Relaxed point defects in MgCd2ZnTe4 (I-4)

Each is one defect in a periodic cell, named by the atoms that it adds and removes. Nearby atoms may have rearranged, and its site needn't be the most stable one. Unless it was free, the lattice is the bulk crystal's, which may come from another functional.

Cd in place of one Te atom (Cd13Mg6Te23Zn6, charge +2), relaxed in r2SCAN:
48
Lattice="3.2118 -9.6354 -6.4156 3.2118 9.6354 -6.4156 9.6354 -3.2118 6.4156" pbc="T T T"
Cd 6.465 -3.217 -9.583
Te 4.707 -1.574 -8.083
Te 11.134 -1.506 -8.068
Te 8.127 1.554 -8.111
Te 4.746 4.872 -8.081
Te 8.143 -4.924 -8.023
Mg 9.68 -3.206 -6.463
Cd 6.437 -0.004 -6.525
Cd 6.371 -6.447 -6.398
Mg 3.219 -3.21 -6.397
Mg 9.614 3.182 -6.447
Cd 6.403 6.436 -6.42
Te 7.96 -8.103 -4.757
Te 4.881 -4.714 -4.761
Te 7.931 -1.731 -4.812
Te 14.373 -1.716 -4.761
Te 4.816 1.648 -4.834
Te 11.29 1.731 -4.758
Te 8 4.734 -4.784
Te 4.867 8.12 -4.768
Te 11.245 -4.695 -4.708
Zn 6.132 3.482 -3.524
Cd 9.869 -0.243 -3.431
Cd 3.208 -6.432 -3.25
Zn 6.407 -9.642 -3.23
Cd 9.627 -6.455 -3.158
Zn 6.439 -3.262 -3.202
Zn 12.858 -3.204 -3.185
Cd 3.129 -0.009 -3.193
Zn 12.877 3.181 -3.192
Cd 9.601 6.463 -3.17
Cd 7.233 0.993 -2.503
Te 4.927 -1.656 -1.693
Te 11.346 4.768 -1.692
Te 11.339 -8.08 -1.621
Te 7.92 -4.776 -1.642
Te 11.329 -1.708 -1.597
Te 1.487 1.668 -1.646
Mg 12.819 0.054 -0.065
Mg 12.843 -12.836 0.003
Cd 9.643 -9.631 0.011
Cd 9.606 -3.273 0.022
Mg 6.279 -0.183 0.198
Cd 10.015 3.551 0.391
Te 11.171 -4.941 1.66
Te 8.119 -1.532 1.677
Te 11.213 1.454 1.712
Zn 9.591 0.004 3.264

Cd in place of one Te atom (Cd13Mg6Te23Zn6, charge -2), relaxed in r2SCAN:
48
Lattice="3.2118 -9.6354 -6.4156 3.2118 9.6354 -6.4156 9.6354 -3.2118 6.4156" pbc="T T T"
Cd 6.392 -3.168 -9.643
Zn 9.599 -0.021 -9.631
Cd 6.378 3.215 -9.641
Te 7.984 -4.83 -8.059
Te 4.7 -1.558 -8.066
Te 11.135 -1.613 -8.129
Te 8.099 1.545 -8.079
Te 4.758 4.976 -8.101
Cd 6.356 -6.395 -6.37
Mg 9.636 -3.288 -6.445
Cd 6.428 -0.037 -6.396
Mg 9.608 3.218 -6.392
Te 4.741 1.718 -4.955
Te 11.426 1.703 -4.929
Te 11.347 -4.777 -4.827
Te 8.046 -1.723 -4.836
Te 14.406 -1.74 -4.823
Te 7.86 4.708 -4.818
Te 4.873 8.112 -4.823
Te 7.923 -8.07 -4.69
Te 4.853 -4.647 -4.696
Zn 12.854 -3.275 -3.271
Cd 9.638 -6.329 -3.194
Zn 6.489 -3.084 -3.212
Cd 3.261 0.059 -3.226
Zn 6.166 3.128 -3.175
Zn 12.757 3.256 -3.223
Cd 9.65 6.242 -3.211
Cd 9.745 0.106 -3.13
Cd 7.898 1.696 -2.162
Te 11.418 -8.086 -1.724
Te 11.395 -1.752 -1.734
Te 7.902 -4.709 -1.619
Te 5.146 -1.382 -1.625
Te 1.483 1.555 -1.558
Te 11.092 4.461 -1.558
Mg 12.787 0.044 -0.163
Cd 9.684 -9.672 -0.14
Cd 3.399 -3.075 -0.098
Mg 12.691 6.221 -0.091
Mg 12.817 -6.41 0.02
Cd 9.663 -3.153 0.004
Mg 6.687 0.368 0.136
Cd 8.858 2.246 0.377
Te 11.182 -4.874 1.69
Te 8.073 -1.554 1.724
Te 11.262 1.427 1.697
Zn 9.739 -0.105 3.219

Cd in place of one Te atom (Cd13Mg6Te23Zn6, charge -4), relaxed in r2SCAN:
48
Lattice="3.2118 -9.6354 -6.4156 3.2118 9.6354 -6.4156 9.6354 -3.2118 6.4156" pbc="T T T"
Cd 6.387 -3.199 -9.66
Zn 9.581 -0.005 -9.568
Cd 6.357 3.21 -9.614
Te 8.083 -4.801 -8.109
Te 4.686 -1.576 -8.066
Te 11.143 -1.592 -8.065
Te 4.644 4.874 -8.094
Te 8.055 1.555 -8.02
Cd 6.501 -6.387 -6.386
Mg 9.639 -3.279 -6.389
Mg 3.207 -3.23 -6.383
Mg 9.583 3.231 -6.36
Cd 6.359 -0.037 -6.344
Te 4.716 1.829 -5.008
Te 11.378 -4.863 -4.897
Te 7.917 4.886 -4.878
Te 14.408 -1.761 -4.815
Te 8.037 -1.704 -4.82
Te 11.346 1.713 -4.841
Te 4.891 8.115 -4.783
Te 7.957 -8.151 -4.672
Te 4.888 -4.699 -4.699
Zn 12.81 -3.336 -3.315
Zn 6.388 3.295 -3.313
Cd 9.664 -6.354 -3.228
Zn 6.471 -3.069 -3.212
Cd 3.347 0.109 -3.246
Zn 12.789 3.247 -3.211
Cd 9.683 6.266 -3.102
Cd 9.677 0.239 -2.793
Cd 7.357 1.339 -2.206
Te 11.392 -8.102 -1.675
Te 11.338 -1.847 -1.744
Te 7.885 -4.758 -1.643
Te 5.179 -1.351 -1.626
Te 1.568 1.604 -1.56
Te 11.196 4.493 -1.51
Cd 3.309 -3.018 -0.282
Mg 12.602 0.023 -0.172
Cd 8.996 2.327 -0.242
Mg 12.792 6.27 -0.082
Cd 9.649 -9.629 -0.04
Cd 9.649 -3.243 0.01
Mg 6.837 0.31 0.226
Te 11.232 -4.896 1.714
Te 11.155 1.51 1.665
Te 8.146 -1.613 1.796
Zn 9.779 -0.055 3.249

Cd in place of one Te atom (Cd13Mg6Te23Zn6, charge -3, atomic moments summing to 0.4 μB), relaxed in r2SCAN:
48
Lattice="3.2118 -9.6354 -6.4156 3.2118 9.6354 -6.4156 9.6354 -3.2118 6.4156" pbc="T T T"
Cd 6.4 -3.19 -9.633
Zn 9.575 -0.016 -9.579
Cd 6.374 3.218 -9.638
Te 8.06 -4.82 -8.08
Te 4.689 -1.562 -8.081
Te 11.128 -1.604 -8.085
Te 4.703 4.927 -8.104
Te 8.066 1.551 -8.042
Cd 6.439 -6.387 -6.383
Mg 9.629 -3.266 -6.378
Mg 3.206 -3.21 -6.393
Cd 6.403 -0.065 -6.367
Mg 9.596 3.228 -6.39
Te 4.701 1.753 -5.025
Te 11.383 -4.854 -4.904
Te 11.413 1.745 -4.907
Te 8.065 -1.666 -4.775
Te 14.402 -1.744 -4.818
Te 7.883 4.772 -4.832
Te 4.882 8.11 -4.796
Te 4.884 -4.665 -4.701
Te 7.918 -8.1 -4.648
Zn 12.805 -3.317 -3.322
Zn 6.21 3.199 -3.332
Cd 9.674 -6.329 -3.221
Zn 6.495 -3.074 -3.209
Cd 3.321 0.085 -3.218
Cd 9.657 6.245 -3.136
Cd 9.771 0.352 -2.888
Cd 7.496 1.472 -2.154
Te 11.335 -1.795 -1.781
Te 11.411 -8.091 -1.7
Te 7.91 -4.732 -1.631
Te 5.136 -1.403 -1.607
Te 1.532 1.584 -1.556
Te 11.171 4.48 -1.536
Cd 3.347 -3.073 -0.166
Mg 12.674 0.024 -0.204
Cd 9.668 -9.651 -0.097
Mg 12.746 6.257 -0.079
Cd 9.657 -3.176 0.006
Cd 9.017 2.191 -0.013
Mg 6.711 0.323 0.223
Te 11.227 -4.86 1.688
Te 11.235 1.436 1.7
Te 8.094 -1.597 1.773
Zn 9.595 -6.354 3.184
Zn 9.744 -0.092 3.238

Zn in place of one Te atom (Cd12Mg6Te23Zn7, charge -4), loosely relaxed in r2SCAN:
48
Lattice="3.2118 -9.6354 -6.4156 3.2118 9.6354 -6.4156 9.6354 -3.2118 6.4156" pbc="T T T"
Cd 6.389 -3.22 -9.665
Zn 9.63 0.013 -9.582
Cd 6.364 3.197 -9.606
Te 8.095 -4.81 -8.102
Te 4.7 -1.565 -8.069
Te 11.159 -1.589 -8.064
Te 4.665 4.881 -8.086
Te 8.084 1.555 -8.023
Cd 6.508 -6.404 -6.399
Mg 9.647 -3.276 -6.391
Mg 3.206 -3.227 -6.404
Cd 6.373 -0.027 -6.34
Mg 9.61 3.227 -6.343
Te 11.383 -4.822 -4.864
Te 4.79 1.821 -4.92
Te 8.009 -1.74 -4.816
Te 14.402 -1.742 -4.81
Te 11.304 1.676 -4.782
Te 7.938 4.855 -4.837
Te 4.895 8.133 -4.772
Te 7.991 -8.165 -4.725
Te 4.87 -4.728 -4.724
Cd 9.66 -6.362 -3.253
Zn 12.802 -3.293 -3.275
Cd 3.334 0.081 -3.252
Zn 6.435 -3.113 -3.214
Zn 6.504 3.233 -3.163
Zn 12.779 3.243 -3.216
Cd 9.716 6.31 -3.138
Cd 9.5 0.163 -2.782
Zn 7.476 1.427 -2.14
Te 11.386 -8.101 -1.688
Te 11.353 -1.769 -1.713
Te 7.899 -4.764 -1.646
Te 5.083 -1.455 -1.629
Te 1.561 1.632 -1.601
Te 11.244 4.57 -1.531
Cd 8.964 2.45 -0.329
Cd 3.294 -3.079 -0.192
Mg 12.683 0.02 -0.086
Mg 12.819 6.321 -0.073
Cd 9.633 -9.596 -0.026
Cd 9.656 -3.219 -0.005
Mg 6.823 0.304 0.034
Te 11.132 1.554 1.622
Te 11.216 -4.905 1.69
Te 8.124 -1.565 1.726
Zn 9.761 -0.036 3.191

Zn in place of one Te atom (Cd12Mg6Te23Zn7, charge -3, atomic moments summing to 0.4 μB), loosely relaxed in r2SCAN:
48
Lattice="3.2118 -9.6354 -6.4156 3.2118 9.6354 -6.4156 9.6354 -3.2118 6.4156" pbc="T T T"
Cd 6.402 -3.185 -9.654
Cd 6.375 3.203 -9.62
Te 8.041 -4.842 -8.094
Te 4.706 -1.558 -8.064
Te 11.151 -1.589 -8.113
Te 8.11 1.547 -8.064
Te 4.717 4.929 -8.091
Mg 9.647 -3.288 -6.452
Cd 6.434 -6.411 -6.385
Cd 6.414 -0.025 -6.373
Mg 9.611 3.214 -6.352
Te 4.799 1.762 -4.904
Te 8.001 -8.137 -4.758
Te 11.345 -4.752 -4.802
Te 8.018 -1.76 -4.847
Te 14.399 -1.733 -4.814
Te 11.304 1.649 -4.794
Te 7.894 4.783 -4.835
Te 4.883 8.126 -4.813
Te 4.861 -4.7 -4.719
Zn 6.42 -9.629 -3.229
Cd 9.636 -6.357 -3.225
Zn 12.839 -3.254 -3.25
Zn 6.459 -3.117 -3.216
Cd 3.285 0.053 -3.247
Zn 12.746 3.231 -3.215
Cd 9.681 6.287 -3.2
Zn 6.375 3.148 -3.144
Cd 9.481 0.044 -2.91
Zn 7.829 1.698 -2.112
Te 11.385 -8.096 -1.696
Te 11.38 -1.737 -1.696
Te 7.9 -4.746 -1.623
Te 5.104 -1.438 -1.647
Te 1.518 1.592 -1.591
Te 11.158 4.532 -1.546
Cd 9.627 -9.613 -0.055
Cd 3.355 -3.077 -0.149
Mg 12.767 0.034 -0.092
Mg 12.748 6.279 -0.087
Mg 12.828 -6.426 0.013
Cd 9.66 -3.185 0.008
Mg 6.826 0.362 -0.05
Cd 8.95 2.457 0.057
Te 11.184 -4.91 1.689
Te 8.088 -1.535 1.696
Te 11.201 1.488 1.675
Zn 9.73 -0.073 3.208

One interstitial Cd atom (Cd25Mg12Te48Zn12, charge +2), relaxed in r2SCAN:
97
Lattice="-9.6354 -9.6354 -6.4156 9.6354 -9.6354 -6.4156 6.4236 -6.4236 12.8311" pbc="T T T"
Cd 0.011 -16.059 -9.63
Te 1.683 -17.757 -8.094
Te -1.73 -14.423 -8.092
Te 4.759 -14.438 -8.097
Cd 0.022 -19.28 -6.386
Mg 3.214 -16.197 -6.428
Cd -6.418 -12.847 -6.41
Cd -0.147 -12.836 -6.428
Cd 6.587 -12.842 -6.418
Mg -9.607 -9.635 -6.409
Mg -3.234 -9.65 -6.42
Cd 3.225 -12.85 -6.278
Te -1.559 -17.575 -4.767
Te 1.533 -14.579 -4.757
Te -7.96 -11.141 -4.764
Te -4.896 -8.133 -4.766
Te 7.973 -8.129 -4.775
Te 4.891 -17.581 -4.74
Te 7.997 -14.566 -4.73
Te -1.568 -11.123 -4.735
Te 4.892 -11.113 -4.748
Te 1.535 -8.106 -4.742
Cd -3.037 -6.586 -3.345
Cd 3.225 -19.294 -3.194
Zn 6.438 -16.075 -3.206
Cd -3.239 -12.851 -3.194
Cd 9.676 -12.842 -3.201
Zn -6.412 -9.663 -3.208
Zn 0.013 -9.639 -3.21
Cd 3.209 -6.397 -3.199
Zn -0.152 -16.202 -3.048
Cd 3.213 -12.853 -3.012
Zn 6.572 -9.485 -3.037
Te 4.937 -20.937 -1.642
Te 1.526 -17.62 -1.632
Te 7.934 -17.598 -1.646
Te -1.518 -14.492 -1.63
Te 4.948 -14.543 -1.617
Te -4.918 -11.18 -1.639
Te 1.487 -11.161 -1.614
Te 7.949 -11.2 -1.632
Te -1.47 -8.122 -1.604
Te 4.892 -8.075 -1.625
Te 1.51 -4.754 -1.64
Cd 3.217 -22.449 0.007
Mg 6.435 -19.264 -0.01
Cd 9.652 -16.058 -0.022
Cd 3.194 -16.05 0.03
Mg -0.004 -12.852 0.038
Mg -6.416 -12.847 0.008
Mg 6.419 -12.833 0.026
Cd -3.215 -9.662 0.021
Cd 3.209 -9.629 0.048
Mg 0.03 -6.416 0.015
Mg 6.407 -6.406 0.031
Te 8.087 -20.79 1.641
Te 11.202 -17.75 1.645
Te 8.12 -14.347 1.647
Te 1.665 -20.772 1.663
Te 4.753 -17.789 1.654
Te 1.664 -14.352 1.672
Te -4.747 -14.341 1.655
Te -1.659 -11.34 1.67
Te 4.752 -11.346 1.668
Te 11.194 -11.345 1.662
Te 1.664 -7.922 1.673
Te 4.751 -4.911 1.665
Zn 9.652 -19.279 3.107
Cd 6.267 -15.899 3.071
Zn 3.183 -19.26 3.22
Cd -0.006 -16.061 3.213
Cd 12.865 -16.04 3.195
Zn -3.202 -12.85 3.21
Zn 3.186 -12.827 3.22
Zn 9.643 -12.828 3.214
Cd -0.002 -9.63 3.216
Cd 6.401 -9.648 3.232
Zn 3.215 -6.421 3.214
Te 8.113 -17.684 4.728
Te 11.175 -14.364 4.747
Te 1.695 -17.724 4.767
Te -1.704 -14.397 4.765
Te 4.687 -14.363 4.804
Te 1.7 -11.288 4.771
Te 8.135 -11.292 4.762
Te 4.723 -7.963 4.768
Te 1.722 -4.871 4.769
Mg 9.642 -15.919 6.408
Cd 0.004 -12.848 6.39
Cd 6.441 -12.826 6.412
Mg 3.212 -9.63 6.398
Mg 9.626 -9.647 6.435
Cd 6.41 -6.434 6.439
Te 4.885 -11.114 8.066
Te 7.976 -8.128 8.069
Zn 6.46 -9.64 9.622
Te 4.954 -8.061 11.15

One interstitial Zn atom (Cd24Mg12Te48Zn13, charge +2), relaxed in r2SCAN:
97
Lattice="-9.6354 -9.6354 -6.4156 9.6354 -9.6354 -6.4156 6.4236 -6.4236 12.8311" pbc="T T T"
Cd 0.007 -16.072 -9.623
Te 1.688 -17.757 -8.082
Te -1.732 -14.43 -8.087
Te 4.711 -14.374 -8.022
Mg 3.221 -16.188 -6.418
Cd -6.415 -12.851 -6.404
Cd 6.617 -12.853 -6.406
Cd -0.165 -12.839 -6.408
Mg -9.601 -9.637 -6.404
Mg -3.236 -9.64 -6.406
Zn 3.242 -12.872 -6.282
Te -1.538 -17.566 -4.766
Te 1.612 -14.492 -4.811
Te 4.829 -11.206 -4.805
Te -7.956 -11.143 -4.757
Te 7.963 -8.146 -4.772
Te 4.894 -17.583 -4.732
Te 8.014 -14.581 -4.712
Te -1.576 -11.116 -4.721
Te -4.896 -8.122 -4.744
Te 1.539 -8.11 -4.735
Cd -3.069 -6.554 -3.305
Cd 3.225 -19.301 -3.195
Zn 6.448 -16.089 -3.187
Cd -3.243 -12.855 -3.187
Cd 9.684 -12.844 -3.188
Zn -6.412 -9.664 -3.201
Zn 0.004 -9.625 -3.196
Cd 3.211 -6.396 -3.197
Zn -0.12 -16.193 -3.056
Zn 6.553 -9.513 -3.052
Cd 3.219 -12.849 -2.991
Te 4.939 -20.946 -1.641
Te 1.545 -17.611 -1.631
Te 7.949 -17.613 -1.633
Te 4.96 -14.552 -1.602
Te -1.498 -14.492 -1.639
Te -4.915 -11.18 -1.631
Te 1.482 -11.154 -1.603
Te 7.934 -11.215 -1.632
Te -1.482 -8.108 -1.595
Te 4.89 -8.09 -1.632
Te 1.513 -4.759 -1.633
Cd 3.217 -22.453 0.012
Mg 6.437 -19.275 -0.004
Cd 9.655 -16.062 -0.007
Mg 0.008 -12.859 0.047
Mg -6.413 -12.848 0.017
Cd -3.211 -9.663 0.031
Cd 9.651 -9.653 0.021
Mg 0.04 -6.426 0.025
Mg 6.406 -6.419 0.03
Cd 3.224 -16.063 0.054
Mg 6.435 -12.861 0.051
Cd 3.216 -9.639 0.06
Te 8.089 -20.801 1.645
Te 11.209 -17.764 1.649
Te 1.667 -20.771 1.666
Te 4.783 -17.794 1.681
Te 1.677 -14.365 1.679
Te 8.12 -14.377 1.682
Te -4.74 -14.348 1.655
Te 4.774 -11.351 1.675
Te -1.651 -11.345 1.675
Te 11.188 -11.349 1.665
Te 1.672 -7.932 1.685
Te 4.755 -4.919 1.668
Zn 9.656 -19.29 3.104
Zn 3.188 -19.261 3.222
Cd -0.001 -16.068 3.223
Cd 6.345 -15.982 3.158
Cd 12.867 -16.045 3.198
Zn -3.197 -12.855 3.21
Zn 3.224 -12.858 3.212
Zn 9.645 -12.837 3.219
Cd 0.014 -9.648 3.228
Cd 6.42 -9.645 3.239
Zn 3.217 -6.423 3.223
Te 8.172 -17.761 4.807
Te 1.702 -17.726 4.779
Te -1.701 -14.399 4.77
Te 4.714 -14.394 4.806
Te 11.176 -14.374 4.756
Te 1.725 -11.311 4.766
Te 8.14 -11.299 4.774
Te 4.731 -7.966 4.77
Te 1.727 -4.876 4.782
Mg 9.646 -15.935 6.422
Cd 0.013 -12.85 6.389
Cd 6.434 -12.834 6.422
Mg 3.219 -9.641 6.397
Mg 9.634 -9.642 6.43
Cd 6.424 -6.436 6.434
Te 4.88 -11.121 8.082
Te 7.981 -8.132 8.073
Zn 6.464 -9.643 9.627
Te 4.962 -8.06 11.154

Te in place of one Cd atom (Cd23Mg12Te49Zn12, charge +2), relaxed in r2SCAN:
96
Lattice="-9.6354 -9.6354 -6.4156 9.6354 -9.6354 -6.4156 6.4236 -6.4236 12.8311" pbc="T T T"
Te -0.001 -16.06 -9.619
Te 1.783 -17.835 -8.02
Te 4.741 -14.395 -8.05
Te -1.791 -14.29 -8.021
Mg 3.253 -16.009 -6.369
Cd 6.454 -12.844 -6.393
Mg 3.207 -9.604 -6.396
Cd 0.07 -12.788 -6.342
Te 4.878 -17.575 -4.766
Te 7.971 -14.567 -4.761
Te -7.977 -11.163 -4.772
Te -1.566 -11.136 -4.758
Te 4.877 -11.134 -4.772
Te 7.87 -8.199 -4.802
Te -4.845 -8.125 -4.765
Te 1.527 -8.126 -4.765
Te -1.558 -17.554 -4.746
Te 1.545 -14.561 -4.747
Zn -6.342 -9.719 -3.312
Cd 3.191 -19.248 -3.21
Zn 6.423 -16.061 -3.209
Zn -0.018 -16.049 -3.185
Cd -3.21 -12.861 -3.205
Cd 9.638 -12.881 -3.206
Cd 3.209 -12.84 -3.18
Zn 0 -9.632 -3.205
Cd -3.174 -6.411 -3.204
Cd 3.173 -6.426 -3.21
Zn 6.329 -9.711 -3.098
Te 4.928 -20.93 -1.674
Te 1.49 -17.603 -1.651
Te 4.916 -14.515 -1.662
Te 1.499 -11.181 -1.658
Te 7.927 -11.21 -1.65
Te -1.502 -8.089 -1.657
Te 1.49 -4.759 -1.655
Te 7.931 -17.605 -1.645
Te -1.516 -14.509 -1.644
Te -4.918 -11.178 -1.645
Te 4.881 -8.083 -1.642
Cd 3.153 -22.396 -0.078
Mg 6.361 -19.222 -0.04
Cd 3.186 -16.033 -0.026
Cd 9.629 -16.043 -0.004
Mg 6.401 -12.867 0.018
Mg -0.003 -12.844 -0.005
Cd -3.195 -9.627 -0.004
Cd 3.177 -9.648 0.023
Mg 6.371 -6.48 0.044
Mg -0.001 -6.429 -0.001
Cd 3.206 -3.24 -0.022
Cd 9.548 -9.696 0.077
Te 1.633 -20.778 1.646
Te 8.188 -20.703 1.609
Te 11.166 -17.77 1.648
Te 4.751 -17.735 1.644
Te -4.763 -14.356 1.647
Te 1.66 -14.348 1.649
Te -1.664 -11.339 1.646
Te 4.747 -11.34 1.648
Te 8.094 -14.349 1.655
Te 11.192 -11.347 1.655
Te 1.656 -7.924 1.657
Te 4.753 -4.91 1.653
Zn 3.13 -19.189 3.109
Cd -0.005 -16.06 3.164
Cd 12.854 -16.055 3.2
Cd 6.414 -16.024 3.203
Zn -3.211 -12.845 3.172
Zn 3.21 -12.848 3.197
Zn 9.622 -12.838 3.209
Cd -0.009 -9.631 3.2
Cd 6.391 -9.646 3.22
Zn 3.207 -6.433 3.208
Zn 9.709 -19.196 3.32
Te -1.717 -14.394 4.744
Te 1.695 -17.725 4.763
Te 8.12 -17.694 4.771
Te 4.713 -14.38 4.759
Te 11.138 -14.402 4.753
Te 1.711 -11.284 4.756
Te 8.117 -11.299 4.753
Te 4.709 -7.968 4.766
Te 1.714 -4.882 4.761
Cd 0.07 -12.926 6.336
Mg -3.157 -16.1 6.368
Mg 3.231 -16.06 6.388
Cd 6.417 -12.837 6.413
Mg 3.218 -9.634 6.42
Mg 9.602 -9.626 6.395
Cd 6.412 -6.427 6.411
Mg 3.208 -3.222 6.411
Te 4.879 -11.127 8.067
Te 7.961 -8.127 8.062
Zn 6.431 -9.635 9.614
Te 4.909 -8.086 11.175

Te in place of one Zn atom (Cd24Mg12Te49Zn11, charge +2), relaxed in r2SCAN:
96
Lattice="-9.6354 -9.6354 -6.4156 9.6354 -9.6354 -6.4156 6.4236 -6.4236 12.8311" pbc="T T T"
Cd 0.004 -16.05 -9.671
Te 1.705 -17.712 -8.103
Te -1.706 -14.397 -8.1
Te 4.73 -14.379 -8.079
Mg 3.293 -16.123 -6.499
Cd -0.096 -12.726 -6.534
Cd 6.441 -12.855 -6.419
Te 1.701 -14.361 -4.93
Te 4.889 -17.562 -4.763
Te 7.969 -14.561 -4.767
Te -7.974 -11.144 -4.771
Te -1.555 -11.112 -4.766
Te 4.908 -11.107 -4.792
Te -4.88 -8.123 -4.77
Te 1.54 -8.127 -4.763
Te 7.978 -8.127 -4.774
Cd 3.323 -19.38 -3.293
Cd -3.328 -12.735 -3.301
Te 0 -16.054 -3.209
Zn 6.452 -16.068 -3.213
Cd 9.646 -12.863 -3.234
Zn -6.426 -9.634 -3.248
Zn -0.005 -9.609 -3.206
Zn 6.443 -9.617 -3.223
Cd -3.215 -6.432 -3.218
Cd 3.191 -6.425 -3.203
Cd 3.326 -12.724 -3.121
Te 4.938 -14.513 -1.661
Te 1.503 -11.161 -1.655
Te 7.914 -11.205 -1.684
Te -1.509 -8.082 -1.655
Te 4.914 -8.1 -1.669
Te 4.95 -20.967 -1.634
Te 7.933 -17.599 -1.649
Te -4.951 -11.149 -1.633
Te 1.501 -4.765 -1.648
Te 1.684 -17.763 -1.482
Te -1.689 -14.357 -1.488
Cd 9.728 -9.742 -0.122
Mg 6.343 -6.35 -0.082
Mg 6.444 -19.266 -0.007
Cd 9.643 -16.059 -0.002
Mg 6.441 -12.848 0.009
Cd -3.193 -9.632 -0.014
Cd 3.208 -9.604 0.012
Mg -0.002 -6.427 -0.001
Cd 3.192 -3.204 -0.017
Mg -0.001 -0.006 -0.005
Cd 3.324 -15.966 0.113
Mg 0.074 -12.761 0.081
Te 7.934 -8.112 1.491
Te 8.099 -20.768 1.645
Te 8.095 -14.352 1.645
Te 4.722 -11.371 1.626
Te 1.675 -20.79 1.663
Te 4.785 -17.783 1.674
Te 11.178 -17.759 1.654
Te 1.65 -14.36 1.682
Te -4.784 -14.333 1.676
Te 11.182 -11.361 1.652
Te -1.675 -11.326 1.664
Te 1.659 -7.922 1.656
Te 4.74 -4.921 1.651
Zn 3.19 -19.253 3.206
Zn 9.643 -19.273 3.192
Cd -0.016 -16.065 3.244
Cd 12.829 -16.07 3.224
Cd 6.43 -16.031 3.211
Zn -3.188 -12.865 3.207
Zn 9.634 -12.87 3.203
Zn 3.194 -12.839 3.236
Cd 0.005 -9.622 3.222
Zn 3.186 -6.415 3.209
Cd 6.308 -9.751 3.298
Te 8.155 -17.701 4.739
Te 1.703 -17.726 4.768
Te -1.706 -14.395 4.772
Te 4.716 -14.386 4.76
Te 11.135 -14.388 4.761
Te 1.697 -11.293 4.767
Te 8.128 -11.32 4.76
Te 4.691 -7.971 4.761
Te 1.7 -4.875 4.759
Mg 3.191 -16.034 6.396
Mg 9.629 -16.037 6.415
Cd 6.401 -12.853 6.434
Cd 12.844 -12.862 6.412
Cd -0.001 -12.844 6.413
Mg 3.189 -9.646 6.434
Mg 3.207 -3.231 6.398
Mg 9.551 -9.719 6.502
Cd 6.308 -6.52 6.533
Te 4.865 -11.141 8.071
Te 7.958 -8.142 8.108
Zn 6.387 -9.661 9.656
Te 4.911 -8.084 11.181

One Zn vacancy (Cd24Mg12Te48Zn11, charge -2), relaxed in r2SCAN:
95
Lattice="-9.6354 -9.6354 -6.4156 9.6354 -9.6354 -6.4156 6.4236 -6.4236 12.8311" pbc="T T T"
Cd 0.004 -16.058 -9.573
Te 4.736 -14.394 -8.072
Te 1.705 -17.721 -8.027
Te -1.695 -14.4 -8.021
Mg 3.204 -22.449 -6.394
Mg 3.164 -15.974 -6.36
Cd -6.389 -12.857 -6.393
Cd 0.113 -12.909 -6.351
Cd 6.429 -12.836 -6.415
Mg -3.187 -9.656 -6.401
Mg 3.22 -9.636 -6.415
Te 7.972 -14.557 -4.761
Te -1.534 -11.164 -4.767
Te -7.961 -11.134 -4.761
Te 4.878 -11.14 -4.763
Te -4.865 -8.136 -4.76
Te 1.546 -8.127 -4.768
Te 7.987 -8.127 -4.758
Te 4.848 -17.558 -4.747
Te -1.464 -17.471 -4.675
Te 1.474 -14.644 -4.686
Cd 3.159 -12.929 -3.312
Zn 6.388 -16.049 -3.198
Cd 9.637 -12.845 -3.202
Zn 0.009 -9.666 -3.216
Zn -6.438 -9.611 -3.174
Zn 6.427 -9.643 -3.213
Cd -3.193 -6.421 -3.207
Cd 3.218 -6.426 -3.205
Cd 3.133 -19.213 -3.099
Cd -3.127 -12.895 -3.09
Te 1.418 -17.526 -1.726
Te -1.406 -14.586 -1.729
Te -4.917 -11.173 -1.651
Te 1.508 -11.215 -1.666
Te 7.929 -11.19 -1.657
Te -1.492 -8.094 -1.651
Te 4.92 -8.094 -1.653
Te 4.926 -20.929 -1.645
Te 7.928 -17.596 -1.643
Te 4.891 -14.52 -1.642
Te 1.509 -4.745 -1.648
Cd 3.156 -16.176 -0.055
Cd -3.139 -15.946 -0.06
Mg -0.08 -12.894 -0.051
Cd 3.221 -22.472 0.009
Mg 6.428 -19.273 0.013
Mg 0.091 -19.217 -0.049
Cd 9.639 -16.04 0
Mg 6.398 -12.853 -0.018
Cd 3.201 -9.666 -0.023
Cd -3.236 -9.611 0.022
Mg 0.007 -6.421 0
Cd 9.529 -9.568 0.069
Mg 6.478 -6.51 0.062
Te 11.196 -17.76 1.643
Te 1.674 -14.354 1.617
Te 1.671 -20.776 1.666
Te 8.095 -20.786 1.659
Te 4.771 -17.774 1.673
Te -4.762 -14.343 1.659
Te 8.087 -14.335 1.652
Te -1.66 -11.329 1.658
Te 4.758 -11.343 1.657
Te 11.174 -11.315 1.654
Te 1.678 -7.925 1.651
Te 4.796 -4.912 1.669
Cd 6.479 -9.559 3.095
Zn 3.246 -19.302 3.237
Zn 9.652 -19.272 3.204
Cd 0.021 -16.063 3.167
Cd 6.433 -16.058 3.209
Cd 12.849 -16.042 3.211
Zn 3.204 -12.869 3.178
Zn -3.215 -12.836 3.211
Zn 9.63 -12.811 3.214
Cd 0.003 -9.627 3.209
Zn 3.249 -6.424 3.211
Te 1.716 -17.722 4.76
Te 8.147 -17.719 4.755
Te -1.688 -14.4 4.754
Te 4.718 -14.393 4.767
Te 11.138 -14.382 4.769
Te 1.721 -11.3 4.761
Te 8.133 -11.262 4.757
Te 4.751 -7.959 4.768
Te 1.723 -4.868 4.765
Mg -3.196 -16.05 6.417
Cd 0.014 -12.85 6.415
Cd 6.45 -12.826 6.388
Mg 3.241 -9.615 6.392
Te 7.977 -8.122 8.034
Te 4.889 -11.131 8.064
Zn 6.452 -9.605 9.599
Te 4.931 -8.078 11.176
